Relaxed point defects in NaYTe2 (R-3m)

Each is one defect in a periodic cell, named by the atoms that it adds and removes. Nearby atoms may have rearranged, and its site needn't be the most stable one. Unless it was free, the lattice is the bulk crystal's, which may come from another functional.

Sb in place of one Te atom (Na12SbTe23Y12, charge +3), relaxed in r2SCAN+rVV10:
48
Lattice="-8.8049 2.5417 -7.4214 -2.2012 -8.8961 -7.4214 -11.0061 1.2709 7.4214" pbc="T T T"
Y -11.199 -3.36 -11.215
Sb -10.529 -6.1 -10.238
Te -6.629 -6.414 -9.33
Te -8.887 -2.566 -9.347
Te -13.286 -2.506 -9.32
Na -17.521 -5.149 -7.477
Na -4.406 -5.071 -7.415
Na -15.53 -1.342 -7.382
Na -11.036 -1.273 -7.402
Na -6.61 -1.273 -7.414
Na -13.326 -4.989 -7.335
Na -8.704 -5.032 -7.292
Te -8.826 -7.646 -5.464
Te -11.031 -3.815 -5.463
Te -13.331 -0.07 -5.511
Te -4.403 -7.623 -5.417
Te -15.496 -3.818 -5.399
Te -6.588 -3.789 -5.444
Te -8.793 0.044 -5.373
Te -20.032 -3.946 -5.09
Y -11.213 1.173 -3.89
Y -6.263 0.883 -3.764
Y -15.344 -6.37 -3.681
Y -11.01 -6.357 -3.696
Y -6.659 -6.339 -3.709
Y -13.24 -2.575 -3.677
Y -8.82 -2.591 -3.703
Y -4.385 -2.534 -3.696
Y -15.461 1.262 -3.679
Y -17.588 -2.534 -3.578
Te -10.967 -1.193 -2.001
Te -13.135 2.545 -1.994
Te -13.198 -5.077 -1.915
Te -8.844 -5.105 -1.918
Te -6.609 -1.365 -1.893
Te -15.399 -1.26 -1.904
Te -2.197 -1.273 -1.927
Te -17.607 2.545 -1.911
Na -11.018 -3.697 -0.069
Na -13.097 0.061 -0.123
Na -4.426 -0.034 0.021
Na -0.025 -0.006 -0.002
Na -8.788 -0.149 0.085
Te -13.177 -2.356 1.834
Te -15.223 1.199 1.834
Te -10.966 1.295 1.945
Te -8.857 -2.619 2.021
Y -10.992 -1.216 3.738

Sb in place of one Te atom (Na12SbTe23Y12, atomic moments summing to 0.6 μB), relaxed in r2SCAN+rVV10:
48
Lattice="-8.8049 2.5417 -7.4214 -2.2012 -8.8961 -7.4214 -11.0061 1.2709 7.4214" pbc="T T T"
Y -10.965 -3.842 -11.178
Sb -11.012 -6.368 -9.383
Te -6.591 -6.35 -9.408
Te -13.178 -2.578 -9.393
Te -8.788 -2.542 -9.408
Na -8.827 -5.093 -7.464
Na -17.583 -5.085 -7.444
Na -13.178 -5.136 -7.421
Na -10.993 -1.273 -7.437
Te -8.801 -7.622 -5.477
Te -4.399 -7.616 -5.485
Te -19.776 -3.795 -5.528
Te -15.397 -3.815 -5.481
Te -11.001 -3.812 -5.474
Te -6.592 -3.81 -5.472
Te -13.21 -0.005 -5.493
Te -8.794 -0.008 -5.492
Y -6.604 1.313 -3.761
Y -10.997 -6.354 -3.721
Y -6.601 -6.36 -3.733
Y -15.403 -6.345 -3.722
Y -17.592 -2.539 -3.734
Y -13.201 -2.533 -3.733
Y -8.803 -2.541 -3.734
Y -4.392 -2.54 -3.725
Y -15.393 1.27 -3.732
Y -10.999 1.269 -3.735
Te -13.193 -5.08 -1.974
Te -8.788 -5.078 -1.976
Te -15.397 -1.271 -1.977
Te -10.995 -1.278 -1.977
Te -2.199 -1.271 -1.973
Te -6.614 -1.235 -1.972
Te -17.597 2.544 -1.971
Te -13.201 2.548 -1.978
Na -15.404 -3.814 -0.018
Na -10.99 -3.803 -0.023
Na -6.59 -3.815 -0.016
Na -17.601 -0.005 -0.018
Na -13.183 0.003 -0.027
Na -8.832 0.027 0.003
Na -4.4 0.011 -0.008
Te -13.206 -2.538 1.944
Te -8.8 -2.537 1.942
Te -15.397 1.26 1.942
Te -11.011 1.265 1.969
Y -10.992 -1.273 3.703
Na -11.006 1.27 7.408

Sb in place of one Te atom (Na12SbTe23Y12, charge +2, atomic moments summing to 0.5 μB), relaxed in r2SCAN+rVV10:
48
Lattice="-8.8049 2.5417 -7.4214 -2.2012 -8.8961 -7.4214 -11.0061 1.2709 7.4214" pbc="T T T"
Y -11.219 -3.386 -11.158
Sb -10.61 -6.127 -10.047
Te -6.596 -6.431 -9.346
Te -13.323 -2.488 -9.309
Te -8.871 -2.5 -9.346
Na -17.496 -5.144 -7.497
Na -13.326 -5.008 -7.355
Na -8.73 -5.04 -7.391
Na -15.512 -1.326 -7.353
Na -11.016 -1.262 -7.405
Na -8.824 2.538 -7.412
Te -8.833 -7.642 -5.496
Te -4.414 -7.565 -5.467
Te -11.036 -3.828 -5.492
Te -6.586 -3.795 -5.468
Te -13.269 -0.032 -5.515
Te -8.756 -0.031 -5.466
Te -15.506 -3.804 -5.402
Te -20.104 -3.98 -4.957
Y -11.08 1.231 -3.914
Y -15.348 -6.361 -3.683
Y -11.005 -6.353 -3.712
Y -6.658 -6.342 -3.742
Y -13.215 -2.55 -3.708
Y -8.825 -2.59 -3.744
Y -4.388 -2.533 -3.716
Y -6.337 0.878 -3.733
Y -15.422 1.271 -3.706
Y -17.612 -2.542 -3.554
Te -10.958 -1.179 -2.025
Te -13.108 2.541 -2.025
Te -13.178 -5.062 -1.929
Te -8.835 -5.098 -1.939
Te -6.615 -1.396 -1.89
Te -15.385 -1.257 -1.925
Te -2.196 -1.269 -1.947
Te -17.579 2.557 -1.928
Na -11.001 -3.678 -0.077
Na -13.112 0.058 -0.11
Na -15.412 -3.807 -0.011
Na -17.608 -0.005 -0.014
Na -4.4 -0.011 0.012
Na -8.797 -0.147 0.066
Te -13.175 -2.386 1.853
Te -15.258 1.223 1.853
Te -10.974 1.289 1.935
Te -8.848 -2.626 2.022
Y -10.983 -1.216 3.741
